Relaxed point defects in CuZn3InS5 (P1)

Each is one defect in a periodic cell, named by the atoms that it adds and removes. Nearby atoms may have rearranged, and its site needn't be the most stable one. Unless it was free, the lattice is the bulk crystal's, which may come from another functional.

One interstitial Zn atom (Cu8In8S40Zn25, charge +1, atomic moments summing to 0.7 μB), loosely relaxed in r2SCAN:
81
Lattice="6.3189 3.3323 9.6109 6.3229 -3.3293 -9.6107 0.0009 13.3154 -0.0036" pbc="T T T"
In 6.216 -0.013 -7.759
S 5.465 4.323 -7.755
S 5.446 -2.345 -7.747
In 6.273 6.662 -7.732
S 5.449 1.196 -5.752
Zn 6.285 3.369 -5.805
S 8.634 3.36 -5.816
S 8.637 9.926 -5.822
Zn 6.33 10.002 -5.798
S 5.429 7.848 -5.735
S 8.571 -0.084 -4.133
Zn 3.117 4.479 -4.019
S 8.621 6.684 -4.034
Zn 9.442 11.057 -4.009
Zn 6.202 0.042 -3.883
S 5.451 4.489 -3.936
Zn 9.44 4.507 -3.941
Zn 6.288 6.678 -3.916
Zn 3.19 11.051 -3.922
S 5.519 11.129 -3.898
Zn 6.2 3.436 -2.017
S 2.325 3.475 -2.014
S 8.512 3.656 -1.981
In 9.45 7.744 -1.97
In 3.143 7.751 -1.977
S 5.618 7.768 -1.957
Zn 6.263 10.01 -2.006
S 2.281 10.097 -1.965
S 8.63 10.115 -1.988
In 3.143 1.115 -1.937
S 5.637 1.149 -1.915
In 9.252 1.188 -1.526
S 11.767 4.504 -0.17
S 5.432 11.141 -0.154
S 11.771 11.163 -0.152
Zn 3.14 4.51 -0.084
S 5.448 4.554 -0.121
Cu 12.58 -0.007 -0.047
Zn 9.429 4.524 -0.023
S 2.256 6.636 0.046
Cu 6.307 6.694 -0.041
Cu 12.606 6.65 -0.046
Zn 3.114 11.112 -0.015
Zn 9.455 11.061 0.021
S 2.254 13.278 0.045
Cu 6.21 13.3 -0.009
S 8.587 6.674 0.074
S 8.439 13.097 0.373
S 2.413 3.303 1.79
In 6.289 3.283 1.816
S 5.425 0.993 1.911
S 8.762 3.317 1.874
S 5.458 7.662 1.866
Zn 3.138 7.777 1.891
S 8.776 9.948 1.94
S 2.433 9.99 1.891
In 6.302 9.994 1.867
Zn 3.106 1.026 1.95
Zn 9.446 7.727 1.972
Zn 9.43 1.051 2.053
Zn 3.038 4.516 3.651
Cu 9.481 4.497 3.715
S 8.624 6.614 3.813
Zn 6.323 6.73 3.816
Cu 3.157 11.129 3.758
Cu 9.46 11.139 3.793
Zn 6.342 13.299 3.825
S 5.46 4.499 3.882
S 5.437 11.156 3.868
S 8.643 13.278 3.901
S 8.813 3.297 5.577
S 8.614 9.984 5.607
S 5.452 7.81 5.694
Zn 6.283 10.002 5.701
S 5.483 14.432 5.7
Zn 6.585 3.165 5.765
Cu 4.287 4.061 5.952
S 5.81 4.446 7.588
Zn 6.278 6.717 7.564
Zn 6.233 13.326 7.609
S 5.606 11.087 7.657

One interstitial In atom (Cu8In9S40Zn24, charge +3), relaxed in r2SCAN:
81
Lattice="6.3189 3.3323 9.6109 6.3229 -3.3293 -9.6107 0.0009 13.3154 -0.0036" pbc="T T T"
S 5.536 -2.348 -7.726
In 6.231 0.013 -7.697
S 5.507 4.327 -7.722
In 6.317 6.652 -7.677
S 8.676 3.319 -5.768
Zn 6.352 3.377 -5.773
S 8.727 10.042 -5.771
S 5.49 1.199 -5.681
S 5.501 7.867 -5.687
Zn 6.323 10.032 -5.749
Zn 3.167 4.45 -3.973
Zn 9.488 4.491 -3.959
S 8.659 6.676 -3.992
S 8.65 -0.055 -3.896
Zn 6.253 0.008 -3.861
S 5.504 4.489 -3.904
Zn 6.321 6.678 -3.859
Zn 3.166 11.092 -3.936
S 5.514 11.126 -3.853
Zn 9.3 10.964 -3.623
In 3.203 1.119 -2.003
S 2.344 3.449 -1.963
Zn 6.293 3.399 -2.04
S 8.657 3.475 -1.97
S 2.311 10.052 -1.98
S 5.672 1.143 -1.904
In 9.508 1.149 -1.862
In 9.5 7.647 -1.901
In 3.172 7.692 -1.942
S 5.642 7.762 -1.904
Zn 6.193 10.005 -1.939
S 8.567 9.983 -1.775
S 5.51 4.54 -0.166
S 11.859 4.532 -0.124
S 5.472 11.181 -0.07
S 11.791 11.162 -0.1
S 2.234 13.145 -0.12
Cu 6.35 13.284 -0.066
Cu 12.592 -0.011 -0.043
Zn 3.195 4.498 -0.039
Zn 9.543 4.475 -0.018
Cu 0.029 6.679 -0.006
Cu 6.357 6.68 -0.01
Zn 3.162 11.001 -0.004
S 2.31 6.621 0.104
S 8.63 6.59 0.126
Zn 9.481 11.105 0.101
S 8.616 13.279 0.107
Zn 2.9 0.934 1.669
In 6.506 3.402 1.734
S 5.465 1.06 1.941
S 2.451 3.281 1.852
S 8.917 3.321 1.908
S 5.494 7.643 1.891
In 6.341 9.963 1.911
Zn 9.517 1.055 1.987
Zn 9.496 7.733 1.99
Zn 3.164 7.753 1.973
S 2.478 10.002 1.955
S 8.811 9.976 1.984
In 4.139 2.215 3.806
Cu 3.105 4.539 3.837
Cu 9.524 4.499 3.798
S 8.672 6.613 3.838
Zn 6.397 6.821 3.847
Cu 9.534 11.13 3.845
Cu 3.183 11.193 3.817
S 8.729 13.281 3.842
S 5.543 4.46 3.863
S 5.47 11.151 3.912
Zn 6.468 13.212 3.859
S 8.707 3.305 5.596
S 8.662 9.956 5.626
S 5.499 7.799 5.738
Zn 6.342 9.984 5.737
S 5.462 14.463 5.734
Zn 6.434 3.371 5.829
Zn 6.306 6.718 7.623
S 5.646 4.473 7.688
S 5.646 11.073 7.685
Zn 6.301 13.266 7.764

One interstitial In atom (Cu8In9S40Zn24, charge +1), relaxed in r2SCAN:
81
Lattice="6.3189 3.3323 9.6109 6.3229 -3.3293 -9.6107 0.0009 13.3154 -0.0036" pbc="T T T"
S 5.485 -2.398 -7.678
In 6.242 -0.064 -7.691
S 5.485 4.323 -7.729
In 6.257 6.67 -7.68
Zn 6.301 3.33 -5.788
S 8.63 3.346 -5.758
S 5.473 1.149 -5.682
S 5.474 7.833 -5.656
Zn 6.369 9.987 -5.728
S 8.676 9.963 -5.743
Zn 3.167 4.465 -4.005
S 8.658 6.639 -3.964
S 8.636 -0.076 -3.888
Zn 6.292 -0.048 -3.858
S 5.498 4.468 -3.91
Zn 9.482 4.467 -3.933
Zn 3.168 11.078 -3.94
S 5.5 11.084 -3.856
Zn 9.484 11.065 -3.914
Zn 6.326 6.659 -3.842
Zn 6.353 3.297 -2.119
S 2.288 3.386 -2.064
S 8.693 3.421 -1.972
In 3.172 7.745 -1.979
Zn 6.281 10.001 -1.955
In 3.212 1.051 -1.928
S 5.676 1.089 -1.925
In 9.513 1.068 -1.893
S 5.646 7.748 -1.883
In 9.487 7.726 -1.92
S 2.329 10.085 -1.949
S 8.646 10.075 -1.929
Zn 3.066 4.348 -0.163
S 5.555 4.365 -0.233
S 11.815 4.496 -0.099
S 5.493 11.202 -0.132
S 11.839 11.166 -0.118
Cu 6.346 0.021 0.007
Zn 9.487 4.456 0.007
S 2.269 6.642 0.036
Cu 6.301 6.621 0.043
Cu 12.633 6.646 -0.004
Zn 3.174 11.131 -0.018
Zn 9.52 11.121 -0.005
Cu 0.038 13.301 0.031
S 8.602 6.598 0.09
S 2.318 13.284 0.083
S 8.627 13.264 0.1
S 5.489 0.955 1.928
In 6.403 3.226 1.907
S 2.402 3.257 1.89
S 8.853 3.302 1.928
Zn 9.459 7.744 1.95
S 5.551 7.872 1.948
S 8.879 10.019 1.928
S 2.425 10.131 1.941
In 6.421 10.195 1.927
Zn 3.151 1.033 2
Zn 9.48 1.027 2.002
In 4.265 5.555 1.967
Zn 3.048 7.979 1.988
Cu 9.498 4.455 3.832
S 8.706 6.611 3.809
Cu 9.509 11.159 3.838
Zn 6.427 6.712 3.915
Cu 3.185 11.163 3.865
S 8.66 13.285 3.86
Zn 6.357 13.368 3.915
Cu 3.082 4.384 3.968
S 5.465 11.216 3.954
S 5.597 4.405 4.051
S 8.646 9.964 5.616
S 8.701 3.283 5.661
S 5.493 7.8 5.745
Zn 6.315 9.997 5.74
S 5.496 14.435 5.805
Zn 6.402 3.25 5.909
Zn 6.23 6.68 7.635
S 5.634 11.067 7.7
Zn 6.283 13.295 7.662
S 5.657 4.432 7.762

One interstitial In atom (Cu8In9S40Zn24, charge +2, atomic moments summing to 0.8 μB), loosely relaxed in r2SCAN:
81
Lattice="6.3189 3.3323 9.6109 6.3229 -3.3293 -9.6107 0.0009 13.3154 -0.0036" pbc="T T T"
S 5.509 -2.389 -7.691
In 6.241 -0.049 -7.682
S 5.503 4.331 -7.715
In 6.242 6.693 -7.677
Zn 6.29 3.334 -5.77
S 8.644 3.353 -5.76
S 5.481 1.156 -5.671
Zn 6.364 9.99 -5.727
S 8.671 9.975 -5.744
S 5.465 7.838 -5.644
Zn 3.186 4.479 -4.017
S 8.666 6.644 -3.96
S 8.647 -0.043 -3.921
S 5.513 4.478 -3.883
Zn 9.487 4.478 -3.914
Zn 3.166 11.071 -3.948
S 5.5 11.092 -3.851
Zn 9.482 11.084 -3.925
Zn 6.3 -0.042 -3.847
Zn 6.336 6.672 -3.837
Zn 6.329 3.31 -2.084
S 2.277 3.367 -2.108
In 3.203 1.034 -1.953
S 8.667 3.432 -1.959
In 3.188 7.746 -1.964
Zn 6.291 9.991 -1.965
S 5.671 1.099 -1.908
In 9.5 1.075 -1.895
S 5.655 7.738 -1.866
In 9.498 7.734 -1.914
S 2.328 10.083 -1.947
S 8.65 10.082 -1.944
Zn 3.014 4.273 -0.196
S 5.502 4.386 -0.124
S 11.828 4.502 -0.1
S 5.494 11.176 -0.13
S 11.823 11.176 -0.121
Zn 9.495 4.461 0.007
Cu 0.014 6.648 0.011
Zn 3.171 11.138 -0.025
Zn 9.505 11.117 -0.008
Cu 0.031 13.306 0.005
Cu 6.346 13.31 -0.003
S 2.313 6.605 0.089
Cu 6.299 6.622 0.065
S 8.604 6.598 0.093
S 2.313 13.291 0.073
S 8.625 13.264 0.099
S 5.491 0.915 1.93
In 6.457 3.148 1.91
S 2.432 3.265 1.88
S 8.886 3.298 1.929
In 4.206 5.579 1.93
Zn 9.473 7.737 1.946
S 8.86 10.003 1.93
S 2.412 10.174 1.946
In 6.408 10.176 1.923
Zn 3.159 1.012 1.997
Zn 9.502 1.019 1.997
S 5.507 7.808 1.97
Zn 3.009 8.04 2.037
Cu 9.509 4.457 3.832
S 8.723 6.614 3.809
Cu 9.503 11.141 3.837
Cu 3.105 4.416 3.92
S 5.59 4.447 3.949
Zn 6.456 6.735 3.93
Cu 3.182 11.179 3.879
Zn 6.368 13.323 3.913
S 8.669 13.274 3.85
S 5.46 11.176 3.953
S 8.676 3.277 5.632
S 8.651 9.965 5.636
S 5.493 7.8 5.748
Zn 6.322 9.996 5.761
S 5.494 14.431 5.775
Zn 6.375 3.246 5.878
Zn 6.224 6.676 7.632
S 5.645 4.431 7.726
S 5.655 11.075 7.72
Zn 6.28 13.317 7.658

S in place of one Cu atom (Cu7In8S41Zn24, charge +1), loosely relaxed in r2SCAN:
80
Lattice="6.3189 3.3323 9.6109 6.3229 -3.3293 -9.6107 0.0009 13.3154 -0.0036" pbc="T T T"
Cu 6.315 9.958 -9.583
S 5.473 -2.385 -7.671
In 6.252 -0.057 -7.685
S 5.538 4.302 -7.69
In 6.318 6.656 -7.684
S 8.746 3.468 -5.772
S 5.494 1.126 -5.651
Zn 6.304 3.285 -5.741
S 5.464 7.817 -5.679
S 8.658 9.937 -5.722
Zn 6.346 9.986 -5.712
Zn 3.18 4.45 -3.977
S 8.664 6.624 -3.958
S 5.531 4.453 -3.875
Zn 6.324 6.662 -3.859
Zn 3.124 11.108 -3.926
Zn 9.431 11.088 -3.887
S 8.612 -0.088 -3.838
Zn 6.326 -0.05 -3.768
Zn 9.531 4.486 -3.795
S 5.461 11.102 -3.844
S 2.321 3.438 -2.013
Zn 6.272 3.353 -1.972
Zn 6.266 10.009 -1.96
In 9.454 1.021 -1.864
In 3.144 1.081 -1.924
S 5.618 1.117 -1.869
S 8.643 3.402 -1.918
In 3.174 7.738 -1.947
In 9.498 7.721 -1.908
S 5.65 7.753 -1.904
S 2.306 10.081 -1.945
S 8.629 10.052 -1.911
Zn 3.171 4.453 -0.076
S 5.499 4.527 -0.113
S 11.819 4.508 -0.085
S 11.798 11.149 -0.093
S 5.489 11.168 -0.101
Zn 9.495 4.428 0.037
Cu 0.032 6.647 0.009
Cu 6.362 6.667 -0.006
Zn 3.165 11.102 -0.008
Zn 9.471 11.089 0.035
Cu 6.312 13.319 0.029
S 2.323 6.612 0.087
S 8.644 6.585 0.105
S 2.281 13.239 0.071
S 8.601 13.246 0.159
S 2.397 3.139 1.674
In 6.332 3.279 1.832
S 5.521 7.689 1.881
Zn 3.204 7.846 1.871
S 2.478 10.035 1.932
In 6.348 10.024 1.917
Zn 3.148 0.94 2
S 5.482 0.979 1.951
Zn 9.46 1.037 2.035
S 8.797 3.306 1.958
Zn 9.509 7.725 1.97
S 8.824 9.965 1.955
S 3.459 4.899 3.249
Cu 9.506 4.459 3.84
S 8.708 6.618 3.828
Zn 6.428 6.826 3.828
Cu 3.179 11.136 3.846
Cu 9.495 11.132 3.833
S 5.544 4.585 3.933
S 5.466 11.153 3.931
Zn 6.358 13.315 3.897
S 8.658 13.269 3.885
S 8.594 3.316 5.646
S 8.66 9.956 5.64
S 5.524 7.795 5.756
Zn 6.327 10.005 5.762
S 5.463 14.427 5.763
Zn 6.267 3.269 5.89
Zn 6.28 6.69 7.66
S 5.651 11.083 7.717
Zn 6.259 13.335 7.658
S 5.616 4.452 7.757

S in place of one Zn atom (Cu8In8S41Zn23, charge +2), loosely relaxed in r2SCAN:
80
Lattice="6.3189 3.3323 9.6109 6.3229 -3.3293 -9.6107 0.0009 13.3154 -0.0036" pbc="T T T"
S 5.687 -2.39 -7.723
In 6.396 0.11 -7.676
S 5.488 4.247 -7.707
In 6.301 6.567 -7.704
S 8.738 9.96 -5.913
S 6.58 10.257 -5.938
S 8.668 3.286 -5.76
S 5.461 1.153 -5.67
Zn 6.356 3.334 -5.731
S 5.354 7.629 -5.699
S 8.641 -0.03 -3.977
S 8.635 6.643 -3.973
Zn 3.156 4.436 -3.943
Zn 9.473 4.444 -3.95
Zn 3.096 11.117 -3.871
Zn 9.455 11.126 -3.89
Zn 6.3 0.018 -3.812
S 5.493 4.431 -3.848
Zn 6.296 6.625 -3.838
S 5.368 11.237 -3.628
In 3.202 1.092 -1.978
S 8.617 10.073 -1.964
S 5.669 1.133 -1.865
In 9.484 1.093 -1.942
S 2.332 3.438 -1.947
Zn 6.286 3.369 -1.95
S 8.655 3.444 -1.947
In 3.164 7.738 -1.913
S 5.638 7.747 -1.896
In 9.468 7.713 -1.912
Zn 6.245 9.992 -1.919
S 2.275 10.074 -1.913
S 5.52 4.512 -0.08
S 11.818 4.479 -0.102
S 11.804 11.142 -0.081
S 5.502 11.17 -0.056
Zn 9.484 4.439 0.023
Zn 3.197 4.468 -0.007
Cu 0.022 6.622 -0.007
Cu 6.328 6.664 0.023
Zn 3.181 11.078 0.021
Zn 9.474 11.073 0.009
Cu 0.051 13.253 -0.048
S 2.343 13.258 0.038
Cu 6.361 13.308 0.012
S 2.31 6.611 0.108
S 8.617 6.595 0.107
S 8.664 13.254 0.088
Zn 3.239 1.148 1.811
S 5.541 1.001 1.916
In 6.35 3.347 1.94
S 8.85 3.284 1.946
S 2.529 3.351 1.934
S 5.494 7.64 1.929
S 2.458 9.978 1.936
In 6.297 9.967 1.94
S 8.782 9.967 1.925
Zn 9.35 1.019 2.021
Zn 3.161 7.721 2.001
Zn 9.473 7.711 1.992
Cu 3.184 4.486 3.843
Cu 9.485 4.478 3.825
Cu 3.16 11.137 3.81
Cu 9.471 11.113 3.841
S 5.47 4.503 3.939
S 8.671 6.62 3.852
Zn 6.36 6.672 3.878
S 5.436 11.175 3.943
Zn 6.332 13.331 3.88
S 8.652 13.253 3.9
S 8.623 3.318 5.628
S 5.49 7.797 5.749
S 8.63 9.96 5.665
S 5.462 14.445 5.75
Zn 6.299 3.334 5.762
Zn 6.291 9.99 5.782
Zn 6.289 6.69 7.623
Zn 6.238 13.327 7.648
S 5.643 4.439 7.73
S 5.62 11.083 7.726

S in place of one In atom (Cu8In7S41Zn24, charge +1), loosely relaxed in r2SCAN:
80
Lattice="6.3189 3.3323 9.6109 6.3229 -3.3293 -9.6107 0.0009 13.3154 -0.0036" pbc="T T T"
S 5.527 -2.358 -7.698
In 6.271 -0.007 -7.703
S 5.5 4.304 -7.701
In 6.324 6.634 -7.685
S 8.691 3.278 -5.763
S 8.698 9.96 -5.767
S 5.475 1.17 -5.673
Zn 6.366 3.339 -5.749
S 5.484 7.829 -5.688
Zn 6.372 9.99 -5.738
S 8.664 -0.02 -3.959
Zn 3.157 4.439 -3.952
S 8.665 6.634 -3.972
Zn 9.478 4.444 -3.942
S 5.503 4.468 -3.877
Zn 6.325 6.661 -3.861
Zn 3.17 11.102 -3.936
S 5.513 11.126 -3.859
Zn 9.465 11.101 -3.93
Zn 6.323 0.001 -3.838
S 2.308 3.437 -1.963
Zn 6.26 3.38 -1.964
S 8.637 3.435 -1.953
In 3.165 1.097 -1.93
S 5.645 1.12 -1.887
In 9.489 1.091 -1.917
In 3.165 7.73 -1.926
In 9.489 7.726 -1.923
S 5.648 7.802 -1.912
S 2.341 10.098 -1.943
Zn 6.282 10.065 -1.943
S 8.651 10.092 -1.94
S 5.446 4.576 -0.179
S 11.789 4.502 -0.115
S 5.51 11.234 -0.054
S 11.831 11.158 -0.096
Cu 0.02 0.001 -0.005
Zn 9.444 4.43 0.034
Zn 3.161 4.473 -0.018
Cu 6.292 6.631 -0.043
Zn 3.171 11.102 0.03
Zn 9.501 11.091 0.027
Cu 6.339 0.082 0.071
S 2.286 6.626 0.092
S 8.617 6.609 0.092
S 2.328 13.28 0.094
S 8.642 13.266 0.105
S 2.436 3.365 1.913
S 5.486 7.656 1.889
S 2.486 9.979 1.936
In 6.344 9.972 1.926
S 8.819 9.971 1.941
Zn 3.029 1.136 1.989
S 5.533 1.149 1.981
Zn 9.507 1.063 1.997
S 6.203 3.116 2.008
S 8.89 3.286 1.969
Zn 3.144 7.73 1.983
Zn 9.478 7.716 1.982
Cu 9.511 4.444 3.754
Cu 3.206 4.461 3.807
Zn 6.363 6.625 3.795
S 8.671 6.606 3.843
Cu 3.175 11.132 3.818
Cu 9.514 11.108 3.832
S 5.435 4.37 3.857
S 5.469 11.171 3.909
S 8.71 13.266 3.854
Zn 6.432 13.282 3.983
S 8.667 3.308 5.647
S 8.656 9.957 5.645
S 5.503 7.744 5.694
Zn 6.316 9.961 5.739
Zn 6.338 3.292 5.756
S 5.494 14.436 5.765
Zn 6.263 6.69 7.626
S 5.649 4.429 7.681
S 5.645 11.082 7.687
Zn 6.288 13.331 7.659
Cu 6.318 9.978 9.599

Cu in place of one S atom (Cu9In8S39Zn24, charge +1), relaxed in r2SCAN:
80
Lattice="6.3189 3.3323 9.6109 6.3229 -3.3293 -9.6107 0.0009 13.3154 -0.0036" pbc="T T T"
S 5.513 -2.352 -7.7
In 6.327 -0.04 -7.662
S 5.555 4.336 -7.682
In 6.328 6.708 -7.689
S 8.687 3.275 -5.828
S 8.684 9.975 -5.783
S 5.479 1.168 -5.686
Zn 6.366 3.321 -5.717
S 5.474 7.836 -5.679
Zn 6.365 10.004 -5.735
S 8.667 -0.019 -3.974
Zn 9.48 4.444 -3.964
Zn 3.161 4.493 -3.976
S 8.64 6.626 -3.997
S 5.509 4.465 -3.874
Zn 3.158 11.035 -3.924
S 5.503 11.118 -3.86
Zn 9.482 11.102 -3.943
Zn 6.326 -0.01 -3.848
Zn 6.29 6.67 -3.832
S 2.342 3.444 -1.98
Zn 6.282 3.359 -1.986
S 8.658 3.428 -1.98
In 9.455 7.756 -1.975
Zn 6.237 9.988 -1.967
S 8.625 10.098 -1.952
In 3.186 1.064 -1.948
S 5.661 1.114 -1.905
In 9.507 1.064 -1.928
S 5.584 7.75 -1.89
S 2.354 10.002 -1.925
In 3.067 7.535 -1.621
S 5.521 4.529 -0.108
S 11.849 4.457 -0.117
S 5.517 11.178 -0.106
S 11.824 11.17 -0.111
Cu 0.029 0 0
Cu 6.354 0.012 0.004
Zn 3.229 4.372 -0.041
Zn 9.482 4.428 -0.002
Cu 6.379 6.679 -0.036
Cu 12.143 6.673 -0.039
Zn 3.188 11.115 -0.038
Zn 9.492 11.103 0.018
S 8.67 6.611 0.076
S 2.322 13.278 0.078
S 8.644 13.271 0.093
Cu 1.907 6.52 0.43
S 5.511 0.997 1.908
In 6.339 3.318 1.918
S 8.819 3.328 1.925
S 2.493 3.38 1.906
S 5.545 7.648 1.891
S 2.492 10.018 1.91
In 6.353 10.005 1.903
Zn 3.178 1.077 1.968
Zn 9.486 1.073 1.994
Zn 9.477 7.734 1.983
S 8.836 9.986 1.957
Zn 3.284 7.883 2.138
Cu 3.205 4.458 3.835
Cu 9.5 4.458 3.834
S 8.705 6.617 3.842
Cu 3.176 11.152 3.82
S 8.671 13.278 3.837
S 5.491 4.5 3.915
Zn 6.393 6.654 3.856
Cu 9.493 11.127 3.872
S 5.475 11.158 3.908
Zn 6.361 13.334 3.867
S 8.673 3.268 5.645
Zn 6.337 3.318 5.742
S 5.502 7.789 5.717
Zn 6.357 9.973 5.708
S 8.68 9.998 5.723
S 5.504 14.447 5.754
Zn 6.292 6.668 7.586
S 5.628 11.115 7.639
Zn 6.326 13.371 7.642
S 5.664 4.432 7.694

Cu in place of one S atom (Cu9In8S39Zn24, charge +3), loosely relaxed in r2SCAN:
80
Lattice="6.3189 3.3323 9.6109 6.3229 -3.3293 -9.6107 0.0009 13.3154 -0.0036" pbc="T T T"
S 5.479 -2.33 -7.771
In 6.299 0.018 -7.705
S 5.494 4.302 -7.713
In 6.332 6.601 -7.735
Zn 6.347 3.344 -5.756
S 8.658 3.308 -5.8
Zn 5.653 9.999 -5.77
S 5.47 1.175 -5.702
S 5.505 7.761 -5.681
S 8.649 0.016 -4
Zn 9.55 4.274 -3.965
Zn 6.297 0.044 -3.871
Zn 3.13 4.446 -3.932
S 5.474 4.419 -3.864
S 8.619 6.587 -3.902
Zn 3.071 11.125 -3.931
Zn 6.219 6.577 -3.786
Cu 8.104 8.732 -3.76
S 5.46 11.155 -3.846
Zn 9.694 11.409 -3.517
In 3.165 1.103 -2
Zn 6.259 3.358 -1.961
S 8.635 3.471 -1.958
S 8.601 10.046 -2.041
S 5.643 1.109 -1.912
In 9.5 1.146 -1.931
S 2.32 3.447 -1.935
In 3.132 7.729 -1.922
S 5.623 7.762 -1.884
Zn 6.159 10.016 -1.948
S 2.337 10.107 -1.936
In 9.636 7.625 -1.775
S 5.488 4.51 -0.104
S 11.814 4.52 -0.115
S 5.515 11.193 -0.089
S 11.825 11.166 -0.115
Cu 6.337 0.018 -0.023
Zn 3.165 4.475 0.014
Zn 9.499 4.457 0.021
Cu 0.028 6.645 0.011
Cu 6.317 6.652 0.014
Zn 3.207 11.127 0.005
S 8.614 13.286 0.049
S 2.305 6.617 0.102
S 8.598 6.604 0.147
S 2.289 13.272 0.052
Zn 9.555 11.215 0.198
Zn 3.35 1.339 1.484
S 5.54 1.018 1.892
Zn 9.423 1.12 1.938
In 6.353 3.385 1.919
S 8.818 3.352 1.928
S 5.504 7.652 1.911
S 2.481 9.994 1.901
In 6.324 9.967 1.902
S 8.803 9.972 1.939
S 2.47 3.354 1.961
Zn 3.181 7.727 1.963
Zn 9.489 7.723 2.025
Cu 3.2 4.522 3.818
Cu 9.505 4.501 3.805
Cu 9.508 11.15 3.809
Zn 6.349 13.318 3.834
S 8.673 13.299 3.818
S 5.47 4.527 3.914
S 8.672 6.63 3.861
Zn 6.372 6.687 3.859
Cu 3.311 10.622 3.873
S 5.469 11.165 3.916
S 8.651 3.329 5.6
S 8.674 9.982 5.624
Zn 6.338 3.391 5.73
S 5.516 7.804 5.745
Zn 6.349 9.983 5.732
S 5.562 14.467 5.737
Zn 6.285 6.701 7.643
Zn 6.31 13.349 7.642
S 5.647 4.452 7.688
S 5.722 11.098 7.697
Cu 6.322 3.322 9.561

Cu in place of one S atom (Cu9In8S39Zn24, charge -1), loosely relaxed in r2SCAN:
80
Lattice="6.3189 3.3323 9.6109 6.3229 -3.3293 -9.6107 0.0009 13.3154 -0.0036" pbc="T T T"
S 5.525 -2.33 -7.704
S 5.545 4.326 -7.661
In 6.433 6.664 -7.718
In 6.4 -0.015 -7.646
S 8.692 9.847 -5.754
Zn 6.375 9.985 -5.757
S 5.483 1.172 -5.684
Zn 6.397 3.319 -5.684
S 5.496 7.816 -5.739
S 8.69 3.23 -5.587
S 8.624 6.611 -4.014
Zn 9.479 11.08 -3.975
Zn 3.167 11.176 -3.972
S 8.66 -0.05 -3.908
Zn 3.121 4.486 -3.886
Zn 9.506 4.464 -3.867
S 5.517 11.13 -3.892
Zn 6.319 0.008 -3.835
S 5.493 4.459 -3.85
Zn 6.268 6.676 -3.835
In 9.423 7.777 -2.018
Zn 6.217 9.957 -1.996
S 8.615 10.123 -1.978
S 2.332 10.22 -2.04
S 5.65 1.122 -1.891
In 9.533 1.097 -1.916
In 3.156 1.183 -1.871
Zn 6.247 3.379 -1.94
S 8.645 3.437 -1.902
S 5.564 7.756 -1.926
S 2.39 3.56 -1.809
In 2.89 7.658 -1.822
S 5.519 4.536 -0.053
S 11.858 4.476 -0.08
Cu 6.39 6.687 -0.056
Cu 11.992 6.72 -0.071
S 5.509 11.161 -0.127
S 11.837 11.158 -0.114
Zn 9.499 4.453 0.036
Zn 3.165 11.048 -0.026
Zn 9.507 11.107 -0.024
Cu 0.044 13.309 0.002
Cu 6.361 13.304 -0.009
S 8.69 6.638 0.068
S 2.334 13.241 0.097
S 8.657 13.276 0.083
Cu 1.787 6.64 0.161
Zn 3.243 4.851 0.552
S 2.555 9.752 1.823
S 5.532 0.974 1.909
In 6.345 3.312 1.924
S 8.834 3.33 1.95
S 5.542 7.608 1.899
In 6.306 9.957 1.882
S 8.801 9.994 1.871
Zn 3.188 0.959 2.013
Zn 9.506 1.078 1.976
Zn 3.218 7.174 1.957
Zn 9.484 7.762 2.003
S 2.529 3.182 2.056
Cu 3.158 10.993 3.7
Cu 9.532 11.172 3.73
Cu 9.511 4.502 3.821
Zn 6.387 13.304 3.85
S 8.699 13.318 3.83
Cu 3.195 4.425 3.881
S 5.493 4.499 3.928
S 8.708 6.645 3.862
Zn 6.396 6.667 3.856
S 5.459 11.147 3.878
S 8.675 9.984 5.481
S 8.682 3.401 5.666
Zn 6.386 9.968 5.672
S 5.501 14.463 5.708
Zn 6.352 3.335 5.751
S 5.525 7.787 5.754
Zn 6.391 6.71 7.624
S 5.589 11.149 7.588
Zn 6.337 13.406 7.608
S 5.69 4.46 7.706

Cu in place of one S atom (Cu9In8S39Zn24, charge -3), loosely relaxed in r2SCAN:
80
Lattice="6.3189 3.3323 9.6109 6.3229 -3.3293 -9.6107 0.0009 13.3154 -0.0036" pbc="T T T"
Cu 6.324 9.945 -9.594
S 5.493 -2.361 -7.68
In 6.395 6.623 -7.691
In 6.337 -0.037 -7.631
S 5.402 4.355 -7.502
S 8.67 3.176 -5.765
S 5.452 7.846 -5.762
S 5.44 1.171 -5.666
S 8.714 9.866 -5.748
Zn 6.397 9.97 -5.748
Zn 6.384 3.331 -5.649
S 8.517 6.431 -4.316
S 8.657 -0.02 -3.955
Zn 9.448 4.415 -4
Zn 3.179 11.232 -4.002
Zn 3.085 4.492 -3.915
Zn 6.308 6.621 -3.949
Zn 9.482 11.078 -3.91
S 5.52 11.153 -3.911
Zn 6.32 0.016 -3.835
S 5.439 4.424 -3.805
In 9.825 7.796 -2.318
S 2.431 10.273 -2.08
S 8.599 3.431 -1.953
S 5.979 7.825 -2.019
Zn 6.348 10.096 -1.981
S 5.617 1.116 -1.871
In 9.472 1.094 -1.917
In 3.119 1.197 -1.87
Zn 6.219 3.392 -1.895
S 8.617 10.313 -1.932
S 2.308 3.563 -1.824
In 3.454 7.76 -1.827
Cu 1.816 6.86 -0.24
S 11.7 4.316 -0.051
Zn 3.157 11.092 -0.066
S 11.842 11.111 -0.109
S 5.491 11.166 -0.074
Zn 9.365 4.494 0.04
S 5.415 4.567 -0.046
Cu 6.425 6.667 -0.032
S 8.707 6.654 0.039
Zn 9.495 11.124 -0.002
Cu 6.339 13.311 0.029
S 2.302 13.273 0.108
S 8.638 13.315 0.119
Cu 12.152 6.457 0.321
Zn 3.008 4.924 0.358
Zn 3.073 7.29 1.74
S 2.525 9.777 1.747
In 6.263 3.341 1.919
S 5.463 7.589 1.879
S 8.752 9.996 1.886
Zn 3.154 1.013 2.02
S 5.495 0.979 1.951
Zn 9.469 1.105 1.998
S 2.469 3.229 1.96
S 8.747 3.331 1.961
Zn 9.36 7.72 1.966
In 6.266 9.94 1.951
Cu 3.2 10.999 3.675
Cu 9.49 11.173 3.717
Cu 3.162 4.394 3.806
Cu 9.464 4.53 3.796
S 8.674 13.332 3.842
S 8.607 6.649 3.877
Zn 6.297 6.678 3.877
Zn 6.355 13.299 3.904
S 5.45 4.472 3.964
S 5.494 11.114 4.006
S 8.776 10.007 5.531
S 8.649 3.436 5.658
Zn 6.318 3.273 5.781
S 5.487 7.819 5.779
S 5.526 14.384 5.818
Zn 6.496 10 5.897
Zn 6.296 6.685 7.632
S 5.637 4.419 7.715
Zn 6.457 13.227 7.702
S 6.395 10.909 8.079
